Relaxed structures: amorphous Ge32Ga5Te63

A learned potential made each cell by melting and quenching, and set its density. DFT then relaxed only the atoms.

A cell of the glass (Ga4Ge26Te51), relaxed in r2SCAN-D3:
81
Lattice="13.9439 0 0 0 13.9439 0 0 0 13.9439" pbc="T T T"
Ge 12.964 4.188 0.08
Te 0.055 13.42 0.206
Te 4.961 2.08 0.345
Te 11.915 9.106 0.379
Ge 2.845 5.558 0.468
Te 6.55 4.909 0.684
Ga 8.989 3.912 0.768
Ga 4.303 11.558 0.845
Ga 6.972 0.544 0.882
Te 11.302 13.257 1.009
Te 0.328 6.348 1.326
Te 4.178 7.704 1.611
Te 7.665 8.416 1.56
Ge 8.296 10.934 1.789
Ge 10.157 7.849 1.93
Te 2.486 10.163 2.097
Te 8.811 1.743 2.303
Te 13.421 2.401 2.265
Te 10.578 5.336 2.343
Ge 1.163 12.427 2.52
Te 6.245 12.452 2.49
Te 3.246 4.093 3.07
Ge 0.686 4.488 3.147
Te 2.68 0.386 3.525
Ga 4.265 6.39 3.893
Te 9.642 11.329 3.988
Ge 10.679 8.968 4.07
Te 13.29 9.019 4.286
Te 6.728 5.662 4.442
Te 13.407 11.841 4.454
Te 6.516 1.978 4.604
Te 12.067 0.952 4.991
Te 13.421 4.935 5.49
Te 5.9 9.798 5.549
Ge 2.114 1.27 5.898
Te 3.127 7.627 5.891
Te 8.153 0.243 5.989
Ge 7.29 7.621 6.041
Ge 13.816 2.387 6.333
Te 9.896 7.891 6.335
Te 4.268 2.658 6.473
Te 1.466 11.042 6.846
Te 9.439 4.101 6.918
Ge 1.359 6.169 7.09
Te 11.527 13.055 7.1
Te 4.977 13.37 7.34
Ge 2.378 13.375 7.528
Ge 5.289 10.86 7.878
Ge 8.841 1.824 7.975
Te 13.766 7.975 8.184
Te 6.447 6.611 8.378
Te 13.051 2.586 8.805
Te 2.26 4.382 8.76
Ge 11.027 0.929 8.884
Ge 8.852 5.509 9.034
Te 3.072 9.95 8.974
Te 7.355 10.693 9.471
Te 6.839 1.847 9.626
Ge 10.764 7.293 9.763
Te 1.82 0.089 9.998
Te 11.222 10.193 10.022
Ge 13.401 12.235 9.969
Ge 6.513 8.269 10.715
Ge 7.97 3.91 10.758
Ge 0.374 8.453 10.852
Ge 1.149 5.163 11.052
Ge 3.038 11.9 11.168
Te 11.609 13.868 11.212
Ge 5.832 12.207 11.338
Te 12.757 6.39 11.685
Te 2.622 7.227 11.789
Te 5.978 5.191 11.905
Te 8.952 7.577 11.905
Te 0.452 10.921 12.217
Te 9.944 3.401 12.354
Ge 10.275 9.84 12.397
Te 7.989 13.622 12.503
Te 1.201 3.162 12.66
Te 5.576 10.153 13.012
Te 3.322 13.731 13.642
Ge 9.455 11.829 13.685

A cell of the glass (Ga4Ge26Te51), relaxed in r2SCAN-D3:
81
Lattice="13.9439 0 0 0 13.9439 0 0 0 13.9439" pbc="T T T"
Ge 7.417 5.492 0.027
Ge 12.776 2.945 0.181
Ge 3.979 8.784 0.628
Ge 1.377 13.807 0.811
Ge 8.131 1.842 0.957
Te 11.858 5.218 1.032
Te 3.624 5.048 1.673
Te 5.491 0.751 1.79
Te 7.82 8.674 2.03
Te 13.802 1.568 2.189
Ga 10.505 8.873 2.184
Ge 4.943 12.085 2.244
Te 8.025 4.359 2.304
Ga 9.499 12.385 2.277
Te 0.338 8.222 2.417
Te 2.267 12.136 2.5
Te 11.712 11.152 2.723
Te 9.535 0.955 3.174
Ge 2.473 7.007 3.219
Te 4.257 8.904 3.19
Te 11.793 4.827 3.886
Te 7.56 11.588 3.935
Ge 5.668 3.82 3.958
Ge 7.022 0.276 4.079
Ge 1.437 3.513 4.184
Ge 11 7.383 4.158
Te 3.498 1.747 4.846
Te 8.548 7.028 5.066
Te 5.256 6.188 5.386
Te 2.3 5.978 5.659
Te 12.78 8.545 5.681
Te 7.482 3.12 5.993
Te 13.757 2.599 6.142
Te 4.642 12.494 6.208
Te 1.24 12.84 6.205
Te 12.273 12.623 6.33
Ge 5.644 1.104 6.395
Ge 13.503 5.368 6.518
Te 8.954 12.719 6.526
Te 1.912 9.25 7.197
Ge 2.012 1.447 7.371
Te 5.875 9.211 7.421
Ga 6.076 4.754 7.481
Ge 8.118 7.894 7.518
Ge 6.724 11.651 7.604
Te 11.179 5.353 7.788
Ga 11.733 7.924 8.038
Ge 1.076 11.365 8.431
Te 4.028 3.603 8.597
Te 9.747 9.468 8.643
Te 1.268 5.349 8.872
Ge 12.872 12.579 8.868
Te 5.452 1.303 9.065
Te 9.733 2.018 9.193
Te 7.615 5.931 9.177
Ge 9.345 13.339 9.233
Ge 1.369 7.845 9.32
Te 0.003 0.931 9.673
Te 7.066 12.346 10.129
Te 13.086 8.7 10.195
Te 2.925 11.81 10.178
Te 11.129 12.008 10.688
Te 3.326 8.452 11.014
Ge 1.39 13.53 11.461
Ge 9.624 3.079 11.568
Te 10.879 5.403 11.566
Te 7.374 8.452 11.648
Te 3.633 5.757 11.864
Te 0.369 3.569 12.133
Te 7.098 3.552 12.183
Ge 9.171 6.936 12.854
Te 3.135 0.742 13.014
Te 13.603 12.619 13.178
Te 10.764 1.439 13.309
Te 11.058 8.582 13.596
Te 5.027 10.965 13.603
Ge 1.399 5.58 13.69
Te 8.704 12.365 13.668
Te 1.439 8.665 13.787
Ge 7.533 10.036 13.755
Ge 5.089 6.592 13.932

A cell of the glass (Ga4Ge26Te51), relaxed in r2SCAN-D3:
81
Lattice="13.9439 0 0 0 13.9439 0 0 0 13.9439" pbc="T T T"
Ge 10.343 12.201 0.017
Ge 2.828 12.088 0.111
Te 13.859 4.096 0.801
Te 6.468 6.83 0.962
Te 0.767 13.347 1.149
Te 10.148 6.09 1.184
Te 3.179 9.647 1.247
Te 9.171 0.228 1.328
Ga 12.716 6.456 1.365
Ge 9.022 8.523 1.558
Te 11.165 10.453 1.797
Te 7.187 10.885 1.789
Te 3.757 2.114 2.223
Te 2.964 6.012 2.188
Ge 5.523 8.922 2.304
Ga 2.276 0.125 3.132
Ge 9.826 12.355 3.535
Ge 6.04 12.779 3.483
Te 7.746 2.798 3.664
Te 13.297 7.546 3.773
Ge 5.623 1.341 3.871
Ge 2.126 7.984 3.995
Te 3.601 11.951 4.016
Te 0.309 3.412 4.216
Ge 2.987 4.339 4.337
Te 6.552 5.287 4.409
Te 9.553 8.463 4.573
Te 12.036 13.219 4.739
Te 5.343 8.474 5.022
Te 1.282 1.061 5.394
Te 7.69 12.366 5.537
Te 10.628 4.548 5.611
Ge 8.677 6.235 5.621
Ga 7.554 9.73 5.69
Ge 13.821 5.712 5.813
Te 1.304 10.38 5.928
Te 2.46 6.355 6.195
Te 4.532 1.716 6.297
Te 12.686 9.682 7.125
Ge 12.279 12.37 7.175
Te 7.141 2.076 7.324
Ge 8.001 6.753 7.95
Te 4.643 11.584 8.045
Ge 11.087 4.458 8.198
Te 8.032 9.339 8.289
Te 1.206 3.548 8.393
Te 5.685 5.738 8.449
Te 10.037 12.594 8.436
Ge 2.141 10.763 8.475
Te 10.911 1.964 8.707
Te 0.286 13.294 8.692
Ge 5.211 8.938 8.751
Te 13.4 5.57 8.912
Te 2.285 8.154 9.233
Ga 13.402 1.746 9.314
Te 9.875 6.218 9.626
Ge 6.242 2.017 9.779
Te 12.65 9.537 9.889
Te 3.754 1.198 10.187
Ge 10.893 11.399 10.595
Te 7.824 0.226 10.845
Ge 4.753 12.621 10.772
Te 6.417 4.407 10.876
Te 5.503 9.359 11.543
Te 2.143 11.601 11.487
Ge 2.863 8.951 11.65
Te 0.296 1.982 11.835
Te 2.81 5.264 12.016
Ge 0.249 4.695 12.113
Te 8.606 11.101 12.238
Ge 6.984 7.203 12.298
Te 12.165 13.002 12.285
Te 10.332 3.443 12.619
Te 9.486 8.475 12.723
Ge 8.533 1.61 12.999
Ge 3.969 1.714 13.157
Te 13.65 8.027 13.43
Te 6.409 3.028 13.596
Ge 2.262 7.407 13.59
Ge 12.228 1.951 13.782
Te 5.141 13.287 13.814

A cell of the glass (Ga4Ge25Te50), relaxed in r2SCAN-D3:
79
Lattice="13.8328 0 0 0 13.8328 0 0 0 13.8328" pbc="T T T"
Te 6.305 1.725 0.005
Te 3.57 12.07 0.132
Ge 11.447 8.344 0.155
Te 2.366 2.688 0.475
Te 10.342 13.767 0.533
Te 8.917 9.273 0.88
Te 13.432 11.032 0.869
Te 5.611 5.749 1.312
Ge 8 0.819 1.772
Ge 4.49 0.851 1.838
Te 12.97 5.043 1.913
Ga 12.227 12.947 2.218
Ge 1.74 11.866 2.303
Ge 1.03 3.262 2.673
Te 6.656 12.682 2.893
Te 0.488 0.473 3.009
Te 4.816 9.576 3.224
Ge 4.648 7.022 3.396
Te 8.541 2.741 3.488
Te 5.328 2.967 3.459
Te 8.378 6.346 3.538
Te 11.764 8.65 3.577
Te 2.14 6.394 3.688
Te 11.308 2.424 3.816
Te 10.703 12.167 4.234
Te 1.408 10.503 4.57
Ge 2.475 3.943 4.747
Ge 9.72 7.975 5.081
Ge 12.69 10.571 5.165
Te 6.287 6.122 5.31
Ge 12.953 6.317 5.385
Ge 6.768 13.45 5.453
Ge 10.89 0.637 5.681
Te 5.023 1.584 5.843
Ge 5.754 9.216 5.861
Te 8.384 9.947 6.012
Te 0.089 3.883 6.24
Te 13.234 0.07 6.713
Ge 8.656 0.634 6.835
Te 5.298 11.776 6.777
Te 10.736 6.501 6.955
Te 2.671 8.824 7.249
Ge 0.257 7.711 7.293
Ge 7.306 2.735 7.573
Te 12.334 9.797 7.792
Te 3.836 4.768 7.863
Te 11.293 3.151 8.011
Te 2.102 12.56 8.024
Ge 1.33 4.346 8.532
Te 9.038 12.56 8.547
Te 6.32 7.88 8.658
Ge 3.827 7.185 8.874
Ga 12.912 1.328 9.029
Ge 0.028 11.605 9.231
Te 5.995 1.486 9.54
Te 0.287 6.471 9.617
Te 9.125 3.734 9.695
Ge 6.053 10.302 9.923
Ge 3.517 11.209 9.868
Te 1.226 2.353 10.122
Te 9.148 8.721 10.387
Ge 7.992 0.112 10.482
Te 12.302 13.197 10.648
Te 1.286 10.217 11.17
Ge 3.724 7.059 11.382
Te 4.636 4.616 11.533
Te 3.887 13.341 11.46
Te 9.635 1.863 11.631
Te 11.274 9.982 11.742
Te 10.87 6.117 12.204
Te 5.333 8.98 12.342
Te 7.28 12.19 12.308
Ga 7.813 8.063 12.583
Ge 1.252 12.628 12.63
Te 8.261 5.543 13.125
Te 12.418 4.048 13.212
Te 1.882 6.974 13.275
Ga 9.544 11.433 13.266
Ge 3.487 5.006 13.825

A cell of the glass (Ga4Ge26Te51), relaxed in r2SCAN-D3:
81
Lattice="13.9439 0 0 0 13.9439 0 0 0 13.9439" pbc="T T T"
Ge 0.172 10.624 0.258
Ge 6.013 10.558 0.547
Te 5.106 3.236 0.643
Te 0.875 3.522 0.565
Te 0.364 13.228 0.566
Te 8.534 10.998 1.045
Te 4.644 12.739 1.069
Te 9.049 3.324 1.199
Ge 6.649 0.923 1.288
Ge 2.922 3.072 2.046
Ge 11.91 8.226 2.053
Te 0.508 8.868 2.162
Te 5.114 8.825 2.309
Te 11.914 5.701 2.885
Ge 0.497 13.857 3.096
Te 7.702 5.849 3.209
Te 12.582 1.741 3.28
Te 10.533 13.791 3.441
Ge 8.999 1.98 3.51
Ge 4.643 11.379 3.52
Te 2.912 0.928 3.553
Te 2.934 5.134 3.614
Te 10.612 9.744 3.686
Te 6.499 1.5 3.996
Ge 7.129 8.439 4.241
Ge 0.286 6.455 4.348
Te 7.227 11.673 4.324
Ge 9.87 5.695 4.587
Te 0.421 11.715 4.581
Ge 5.605 4.642 5.317
Ge 1.761 3.358 5.447
Te 10.026 3.27 5.554
Te 4.968 7.455 5.675
Ge 11.582 9.071 6.032
Te 0.281 8.761 6.157
Te 13.589 4.929 6.512
Te 3.898 12.165 6.467
Te 10.075 7.09 6.826
Ge 6.498 12.125 6.799
Ge 13.313 12.513 6.86
Te 12.906 1.091 7.177
Te 3.604 4.124 7.235
Te 11.062 11.234 7.388
Te 8.126 0.124 7.514
Te 7.525 4.44 7.507
Ge 1.19 6.782 7.857
Ga 5.621 8.317 8.058
Te 7.443 10.173 8.265
Te 4.221 1.675 8.706
Ga 6.812 2.051 8.683
Ge 3.334 11.602 8.931
Ge 0.999 1.012 8.966
Te 3.343 8.986 9.233
Te 0.747 12.189 9.164
Te 11.253 3.891 9.337
Te 5.93 5.94 9.428
Te 13.558 7.901 9.789
Te 9.54 7.926 10.237
Te 10.907 13.694 10.431
Te 2.087 4.646 10.482
Ga 11.554 6.234 10.469
Te 4.622 13.161 10.548
Ge 8.16 5.547 11.01
Ge 10.178 2.193 11.056
Te 7.567 2.297 11.286
Te 13.719 1.11 11.398
Ga 0.756 6.503 11.7
Ge 4.984 7.511 11.738
Te 5.959 10.025 11.919
Ge 1.714 2.693 12.163
Te 4.007 1.501 12.603
Ge 8.519 8.696 12.725
Te 12.026 10.199 12.66
Te 2.316 10.314 12.748
Te 12.393 5.849 12.974
Te 8.254 12.931 13.012
Ge 10.952 13.264 13.157
Te 7.035 6.464 13.349
Te 2.594 7.646 13.295
Te 11.199 2.222 13.562
Ge 10.939 8.044 13.721

A cell of the glass (Ga4Ge26Te51), relaxed in r2SCAN-D3:
81
Lattice="13.9439 0 0 0 13.9439 0 0 0 13.9439" pbc="T T T"
Te 10.156 10.491 0.285
Te 1.615 2.857 0.353
Te 11.207 3.557 0.366
Te 7.838 0.51 0.648
Te 3.675 11.042 0.599
Ge 5.36 6.344 0.747
Te 7.469 7.893 0.848
Ge 5.374 0.447 1.842
Ge 9.446 12.52 1.766
Te 11.488 0.254 1.906
Ge 5.991 10.578 1.908
Te 0.502 9.553 2.012
Ge 11.762 9.555 2.15
Ge 13.919 12.567 2.315
Te 11.271 6.93 2.559
Te 0.907 1.486 2.654
Te 4.655 2.794 2.694
Te 8.427 4.007 2.726
Ga 8.637 6.6 2.832
Te 1.806 5.784 2.887
Ge 4.34 6.548 3.033
Te 4.143 9.142 3.328
Te 5.503 12.684 3.72
Te 8.777 11.764 4.103
Te 11.521 10.759 4.467
Ge 0.094 9.416 4.628
Ge 2.213 12.961 4.622
Ge 0.05 2.906 4.816
Te 7.721 7.793 5.014
Te 0.694 6.878 5.139
Ge 8.946 3.585 5.243
Ga 4.41 2.387 5.256
Ge 5.64 6.139 5.26
Te 10.225 1.359 5.72
Te 0.045 0.322 5.822
Te 10.694 5.285 6.096
Te 1.809 10.726 6.125
Te 2.34 3.682 6.23
Te 4.037 0.095 6.499
Te 6.521 3.856 6.472
Te 3.901 7.082 6.999
Ge 8.898 6.749 7.44
Te 10.96 8.588 7.527
Ge 1.849 1.341 7.728
Te 6.669 10.065 7.651
Te 11.212 12.092 7.806
Te 11.466 2.378 8.037
Te 7.832 13.808 8.612
Ge 13.671 10.949 8.697
Ge 5.044 8.494 8.853
Te 0.719 6.797 8.995
Ge 11.771 0.126 9.41
Ga 6.534 11.802 9.548
Ge 12.269 7.615 9.609
Ge 10.035 10.339 9.562
Te 3.916 12.386 9.636
Te 4.2 4.447 9.75
Te 0.291 13.342 9.905
Te 3.027 9.794 10.033
Te 4.077 1.733 10.363
Te 8.228 3.311 10.369
Te 10.823 5.632 10.399
Ga 6.686 1.234 10.472
Te 13.808 3.115 10.62
Te 6.842 7.447 10.553
Ge 6.428 4.944 11.136
Te 12.337 9.77 11.053
Ge 0.849 5.485 11.278
Te 10.4 13.782 11.637
Te 7.146 11.07 12.004
Ge 3.074 4.865 12.289
Te 9.436 6.989 12.4
Ge 6.54 13.539 12.436
Te 3.626 7.369 13.044
Ge 13.263 2.54 13.098
Ge 12.41 0.212 13.301
Te 13.835 6.842 13.331
Te 4.024 13.585 13.515
Te 6.189 4.105 13.605
Te 0.24 12.33 13.588
Ge 11.416 6.102 13.921
